Relaxed structures from a DFT study of ZnEt2 adsorbed on amorphous Si2N2O with 1.7 NH2, 3.4 OH and 3.4 NH per nm²

They can include metastable forms and reference structures, such as a clean host or a free molecule. Learned potentials proposed many of the starting structures, and made any amorphous part.

A slab (C4H34N38O18Si35Zn), relaxed in r2SCAN+rVV10 with the first 43 atoms held:
130
Lattice="10.922 0 0 0.0679 10.7905 0 0 0 36" pbc="T T F"
H 0.708 9.594 5
H 10.115 7.177 5.79
N 0.896 10.101 5.853
H 7.609 5.787 5.981
H 4.85 7.588 6.139
H 3.106 3.447 6.18
H 0.412 4.178 6.151
H 6.426 8.573 6.28
H 3.903 5.499 6.486
H 7.761 3.693 6.649
O 9.733 1.228 6.785
H 4.053 0.94 6.923
N 7.094 8.241 6.956
Si 10.594 10.637 6.956
N 2.712 3.195 7.079
Si 4.576 6.609 7.206
Si 7.427 6.565 7.23
Si 10.137 7.73 7.165
N 9.49 9.339 7.226
N 7.232 0.273 7.261
Si 1.631 9.395 7.302
H 3.095 9.39 7.338
N 7.762 3.068 7.436
Si 1.142 3.917 7.402
H 6.286 0.528 7.525
Si 8.35 1.5 7.583
N 0.922 7.84 7.628
Si 3.59 1.934 7.909
Si 7.85 9.495 7.861
N 6.018 6.035 8.082
N 8.939 6.819 8.06
N 0.775 10.541 8.269
N 3.588 7.161 8.469
O 0.424 2.97 8.571
N 1.164 5.246 8.554
Si 1.85 6.815 8.665
O 4.874 2.335 8.835
O 2.588 1.441 9.069
Si 8.107 3.356 9.133
N 8.503 1.684 9.304
N 9.365 4.446 9.44
Si 9.002 6.091 9.548
Si 0.161 4.258 9.594
Si 1.456 0.442 9.608
N 7.649 9.661 9.618
Si 6.16 5.466 9.727
N 6.685 3.829 9.955
Si 3.833 7.183 10.188
Si 7.762 0.54 10.259
Si 5.564 2.567 10.293
O 10.335 6.609 10.292
N 2.102 7.26 10.346
O 2.448 10.038 10.274
N 7.521 6.313 10.378
O 4.798 5.899 10.5
N 0.428 1.043 10.881
N 6.263 1.111 10.98
O 4.388 8.381 11.146
Si 1.799 8.783 11.067
N 0.128 9.112 11.07
O 4.592 3.37 11.296
N 0.427 4.019 11.319
Si 7.956 9.218 11.333
N 8.795 10.735 11.541
Si 10.42 7.644 11.552
Si 10.464 10.619 11.682
Si 0.835 2.415 11.866
Si 7.999 6.413 12.016
N 8.82 7.916 11.974
N 2.454 2.22 12.325
Si 5.93 0.196 12.482
N 6.641 9.344 12.451
Si 3.677 3.371 12.602
Si 10.746 5.075 12.695
N 8.984 5.154 12.732
N 0.362 6.743 12.699
N 2.299 8.684 12.719
Si 3.971 8.987 12.661
N 4.317 10.684 12.79
O 3.161 4.814 13.108
O 10.896 2.151 13.255
N 6.866 6.447 13.268
O 10.732 10.476 13.307
Si 3.245 1.137 13.437
O 6.605 1.044 13.714
Si 6.429 8.075 13.696
Si 1.367 7.673 13.78
N 4.369 2.433 13.885
O 6.753 3.776 13.928
N 4.748 8.165 13.938
Si 7.738 5.069 13.978
Si 0.328 0.888 14.236
N 0.58 4.577 14.153
H 4.242 7.33 14.239
Si 6.014 2.398 14.413
N 2.008 0.705 14.534
H 0.315 3.677 14.522
Si 2.225 4.999 14.467
H 10.807 9.122 14.514
N 2.339 6.668 14.775
O 0.489 8.473 14.9
O 7.216 8.453 15.094
H 2.226 0.093 15.313
H 7.793 7.744 15.415
H 3.35 3.386 15.462
N 8.412 5.364 15.506
H 9.421 5.425 15.555
H 9.538 0.928 15.67
O 10.499 0.98 15.662
O 2.76 4.113 15.714
H 2.247 6.919 15.754
H 5.67 5.912 15.885
H 4.613 10.627 15.896
N 6.295 2.285 16.084
H 8.028 4.957 16.345
H 5.981 1.451 16.561
Zn 5.04 8.264 16.594
H 6.101 3.097 16.654
C 5.294 6.341 16.825
C 4.563 10.128 16.873
H 4.329 5.851 16.988
H 2.39 9.802 17.001
C 3.19 10.336 17.526
H 5.334 10.596 17.498
H 2.826 0.6 17.582
H 7.211 6.49 17.887
C 6.236 6.005 17.987
H 6.423 4.927 18.097
H 3.18 9.949 18.547
H 5.819 6.336 18.941

A slab (C4H34N38O18Si35Zn), relaxed in r2SCAN+rVV10 with the first 43 atoms held:
130
Lattice="10.922 0 0 0.0679 10.7905 0 0 0 36" pbc="T T F"
H 0.708 9.594 5
H 10.115 7.177 5.79
N 0.896 10.101 5.853
H 7.609 5.787 5.981
H 4.85 7.588 6.139
H 3.106 3.447 6.18
H 0.412 4.178 6.151
H 6.426 8.573 6.28
H 3.903 5.499 6.486
H 7.761 3.693 6.649
O 9.733 1.228 6.785
H 4.053 0.94 6.923
N 7.094 8.241 6.956
Si 10.594 10.637 6.956
N 2.712 3.195 7.079
Si 4.576 6.609 7.206
Si 7.427 6.565 7.23
Si 10.137 7.73 7.165
N 9.49 9.339 7.226
N 7.232 0.273 7.261
Si 1.631 9.395 7.302
H 3.095 9.39 7.338
N 7.762 3.068 7.436
Si 1.142 3.917 7.402
H 6.286 0.528 7.525
Si 8.35 1.5 7.583
N 0.922 7.84 7.628
Si 3.59 1.934 7.909
Si 7.85 9.495 7.861
N 6.018 6.035 8.082
N 8.939 6.819 8.06
N 0.775 10.541 8.269
N 3.588 7.161 8.469
O 0.424 2.97 8.571
N 1.164 5.246 8.554
Si 1.85 6.815 8.665
O 4.874 2.335 8.835
O 2.588 1.441 9.069
Si 8.107 3.356 9.133
N 8.503 1.684 9.304
N 9.365 4.446 9.44
Si 9.002 6.091 9.548
Si 0.161 4.258 9.594
Si 1.457 0.442 9.607
N 7.65 9.66 9.618
Si 6.16 5.466 9.728
N 6.686 3.829 9.955
Si 3.834 7.183 10.188
Si 7.763 0.54 10.26
Si 5.565 2.566 10.293
O 10.335 6.609 10.291
N 2.102 7.26 10.346
O 2.448 10.038 10.273
N 7.521 6.313 10.381
O 4.798 5.9 10.501
N 0.428 1.043 10.881
N 6.264 1.111 10.98
O 4.388 8.383 11.143
Si 1.8 8.784 11.066
N 0.129 9.112 11.07
O 4.593 3.37 11.294
N 0.428 4.019 11.318
Si 7.957 9.217 11.334
N 8.796 10.734 11.542
Si 10.422 7.643 11.551
Si 10.465 10.618 11.682
Si 0.836 2.415 11.864
Si 8.002 6.413 12.019
N 8.823 7.916 11.975
N 2.454 2.221 12.324
Si 5.93 0.195 12.482
N 6.642 9.342 12.453
Si 3.677 3.372 12.6
Si 10.749 5.074 12.693
N 8.987 5.153 12.728
N 0.365 6.742 12.697
N 2.3 8.685 12.718
Si 3.972 8.987 12.658
N 4.317 10.685 12.787
O 3.163 4.816 13.102
O 10.897 2.151 13.254
N 6.877 6.448 13.281
O 10.733 10.476 13.308
Si 3.245 1.137 13.435
O 6.605 1.043 13.715
Si 6.427 8.075 13.7
Si 1.369 7.673 13.778
N 4.369 2.433 13.882
O 6.752 3.774 13.921
N 4.748 8.166 13.933
Si 7.745 5.06 13.978
Si 0.329 0.889 14.235
N 0.585 4.577 14.151
H 4.232 7.349 14.261
Si 6.013 2.397 14.41
N 2.009 0.706 14.533
H 0.321 3.677 14.52
Si 2.229 5.001 14.463
H 10.81 9.124 14.509
N 2.342 6.669 14.776
O 0.487 8.471 14.897
O 7.202 8.46 15.104
H 2.227 0.093 15.31
H 3.349 3.376 15.447
H 7.796 7.767 15.426
N 8.435 5.316 15.506
H 9.444 5.402 15.54
H 9.539 0.928 15.668
O 10.5 0.982 15.661
O 2.773 4.114 15.704
H 2.244 6.918 15.754
H 5.204 5.815 15.926
H 4.6 10.611 15.92
N 6.295 2.289 16.083
H 8.082 4.842 16.323
H 5.993 1.448 16.557
Zn 5.108 8.264 16.635
H 6.077 3.096 16.651
C 5.371 6.344 16.876
H 2.386 9.671 16.919
C 4.543 10.107 16.894
H 6.431 6.202 17.119
C 3.135 10.231 17.492
H 2.715 0.476 17.562
H 5.258 10.618 17.551
H 3.437 5.836 17.773
C 4.504 5.727 17.979
H 4.675 4.652 18.108
H 3.099 9.816 18.502
H 4.696 6.2 18.945

A slab (C4H34N38O18Si35Zn), relaxed in r2SCAN+rVV10 with the first 43 atoms held:
130
Lattice="10.922 0 0 0.0679 10.7905 0 0 0 36" pbc="T T F"
H 0.708 9.594 5
H 10.115 7.177 5.79
N 0.896 10.101 5.853
H 7.609 5.787 5.981
H 4.85 7.588 6.139
H 3.106 3.447 6.18
H 0.412 4.178 6.151
H 6.426 8.573 6.28
H 3.903 5.499 6.486
H 7.761 3.693 6.649
O 9.733 1.228 6.785
H 4.053 0.94 6.923
N 7.094 8.241 6.956
Si 10.594 10.637 6.956
N 2.712 3.195 7.079
Si 4.576 6.609 7.206
Si 7.427 6.565 7.23
Si 10.137 7.73 7.165
N 9.49 9.339 7.226
N 7.232 0.273 7.261
Si 1.631 9.395 7.302
H 3.095 9.39 7.338
N 7.762 3.068 7.436
Si 1.142 3.917 7.402
H 6.286 0.528 7.525
Si 8.35 1.5 7.583
N 0.922 7.84 7.628
Si 3.59 1.934 7.909
Si 7.85 9.495 7.861
N 6.018 6.035 8.082
N 8.939 6.819 8.06
N 0.775 10.541 8.269
N 3.588 7.161 8.469
O 0.424 2.97 8.571
N 1.164 5.246 8.554
Si 1.85 6.815 8.665
O 4.874 2.335 8.835
O 2.588 1.441 9.069
Si 8.107 3.356 9.133
N 8.503 1.684 9.304
N 9.365 4.446 9.44
Si 9.002 6.091 9.548
Si 0.161 4.258 9.594
Si 1.458 0.44 9.608
N 7.654 9.656 9.611
Si 6.163 5.468 9.73
N 6.687 3.83 9.955
Si 3.833 7.176 10.188
Si 7.764 0.537 10.255
Si 5.566 2.566 10.291
O 10.335 6.615 10.286
N 2.101 7.259 10.346
O 2.451 10.036 10.27
N 7.523 6.315 10.392
O 4.796 5.891 10.499
N 0.43 1.039 10.887
N 6.264 1.106 10.967
O 4.389 8.371 11.143
Si 1.809 8.783 11.07
N 0.138 9.112 11.088
O 4.596 3.362 11.301
N 0.429 4.017 11.317
Si 7.959 9.207 11.319
N 8.795 10.727 11.535
Si 10.431 7.638 11.554
Si 10.462 10.618 11.685
Si 0.839 2.416 11.864
Si 8.011 6.417 12.033
N 8.833 7.919 11.985
N 2.455 2.219 12.323
N 6.634 9.327 12.417
Si 5.927 0.178 12.457
Si 3.68 3.367 12.607
N 8.99 5.147 12.735
Si 10.752 5.066 12.701
N 0.372 6.731 12.694
N 2.31 8.677 12.719
Si 3.984 8.971 12.663
N 4.315 10.677 12.763
O 3.172 4.808 13.116
O 10.903 2.157 13.257
N 6.904 6.457 13.315
O 10.701 10.492 13.323
Si 3.246 1.122 13.418
O 6.612 1.016 13.694
Si 6.429 8.094 13.707
O 6.725 3.747 13.836
Si 1.377 7.663 13.775
N 4.366 2.413 13.885
Si 7.725 5.024 13.964
N 4.766 8.191 13.952
Si 0.331 0.901 14.239
N 0.596 4.572 14.153
Si 6.016 2.374 14.374
H 4.242 7.44 14.396
H 10.886 9.189 14.416
N 2.012 0.676 14.516
Si 2.237 5.002 14.477
H 0.314 3.693 14.555
N 2.341 6.669 14.779
O 0.481 8.495 14.856
H 8.193 8.59 15.028
O 7.231 8.552 15.068
H 2.278 10.774 15.23
H 3.349 3.381 15.469
N 8.328 5.091 15.558
H 9.579 0.908 15.734
O 10.533 1.007 15.679
O 2.776 4.12 15.725
H 9.288 5.388 15.678
H 2.297 6.936 15.756
H 5.271 5.857 15.892
N 6.345 2.27 16.044
H 8.131 4.288 16.143
H 6.273 1.366 16.488
H 5.976 2.986 16.656
H 9.684 7.666 16.684
C 5.507 6.128 16.932
Zn 7.284 6.941 17.015
H 4.209 7.881 16.971
H 8.386 9.855 17.054
H 5.565 5.168 17.466
H 3.409 6.399 17.529
C 4.359 6.949 17.525
C 8.971 7.793 17.511
C 8.872 9.286 17.855
H 9.852 9.744 18.027
H 9.425 7.26 18.355
H 4.561 7.23 18.562
H 8.273 9.452 18.754

A slab (C4H34N38O18Si35Zn), relaxed in r2SCAN+rVV10 with the first 43 atoms held:
130
Lattice="10.922 0 0 0.0679 10.7905 0 0 0 36" pbc="T T F"
H 0.708 9.594 5
H 10.115 7.177 5.79
N 0.896 10.101 5.853
H 7.609 5.787 5.981
H 4.85 7.588 6.139
H 3.106 3.447 6.18
H 0.412 4.178 6.151
H 6.426 8.573 6.28
H 3.903 5.499 6.486
H 7.761 3.693 6.649
O 9.733 1.228 6.785
H 4.053 0.94 6.923
N 7.094 8.241 6.956
Si 10.594 10.637 6.956
N 2.712 3.195 7.079
Si 4.576 6.609 7.206
Si 7.427 6.565 7.23
Si 10.137 7.73 7.165
N 9.49 9.339 7.226
N 7.232 0.273 7.261
Si 1.631 9.395 7.302
H 3.095 9.39 7.338
N 7.762 3.068 7.436
Si 1.142 3.917 7.402
H 6.286 0.528 7.525
Si 8.35 1.5 7.583
N 0.922 7.84 7.628
Si 3.59 1.934 7.909
Si 7.85 9.495 7.861
N 6.018 6.035 8.082
N 8.939 6.819 8.06
N 0.775 10.541 8.269
N 3.588 7.161 8.469
O 0.424 2.97 8.571
N 1.164 5.246 8.554
Si 1.85 6.815 8.665
O 4.874 2.335 8.835
O 2.588 1.441 9.069
Si 8.107 3.356 9.133
N 8.503 1.684 9.304
N 9.365 4.446 9.44
Si 9.002 6.091 9.548
Si 0.161 4.258 9.594
Si 1.459 0.439 9.608
N 7.653 9.656 9.611
Si 6.163 5.468 9.73
N 6.686 3.829 9.955
Si 3.833 7.175 10.189
Si 7.762 0.537 10.255
Si 5.564 2.566 10.293
O 10.336 6.615 10.285
N 2.102 7.259 10.346
O 2.452 10.036 10.271
N 7.523 6.316 10.392
O 4.796 5.89 10.499
N 0.43 1.039 10.883
N 6.263 1.105 10.969
O 4.391 8.369 11.146
Si 1.812 8.783 11.072
N 0.14 9.112 11.089
O 4.593 3.36 11.303
N 0.432 4.017 11.315
Si 7.959 9.207 11.32
N 8.795 10.727 11.534
Si 10.432 7.638 11.553
Si 10.462 10.618 11.682
Si 0.838 2.416 11.86
Si 8.013 6.418 12.032
N 8.835 7.92 11.984
N 2.453 2.217 12.324
N 6.637 9.325 12.422
Si 5.925 0.176 12.459
Si 3.677 3.366 12.609
N 8.992 5.145 12.726
Si 10.754 5.066 12.698
N 0.373 6.73 12.693
N 2.312 8.674 12.722
Si 3.987 8.966 12.667
N 4.313 10.674 12.766
O 3.17 4.807 13.121
O 10.898 2.16 13.251
N 6.91 6.455 13.318
O 10.701 10.495 13.32
Si 3.243 1.119 13.419
O 6.61 1.013 13.697
Si 6.437 8.092 13.716
O 6.717 3.744 13.81
Si 1.375 7.662 13.777
N 4.362 2.41 13.886
Si 7.726 5.012 13.951
N 4.772 8.189 13.957
Si 0.327 0.906 14.235
N 0.594 4.571 14.152
Si 6.014 2.376 14.366
H 4.247 7.442 14.408
H 10.886 9.195 14.4
N 2.006 0.676 14.518
Si 2.233 5.002 14.481
H 0.313 3.691 14.553
N 2.334 6.67 14.786
O 0.471 8.499 14.848
H 8.205 8.601 15.028
O 7.245 8.542 15.078
H 2.269 10.77 15.228
H 3.345 3.381 15.474
N 8.343 5.042 15.54
H 9.548 1.007 15.68
O 10.509 1.02 15.667
O 2.771 4.119 15.729
H 9.32 5.283 15.66
H 2.274 6.932 15.764
H 5.329 5.822 15.851
N 6.354 2.291 16.037
H 8.104 4.245 16.119
H 6.27 1.392 16.49
H 10.612 6.559 16.547
H 5.981 3.014 16.638
C 5.579 6.081 16.891
H 4.313 7.857 16.946
Zn 7.381 6.845 16.989
H 9.263 8.574 17.118
H 5.614 5.116 17.419
H 3.491 6.39 17.505
C 4.45 6.921 17.496
C 10.299 6.743 17.58
C 9.051 7.633 17.642
H 10.14 5.771 18.057
H 0.239 7.202 18.076
H 4.665 7.195 18.532
H 8.88 7.93 18.683
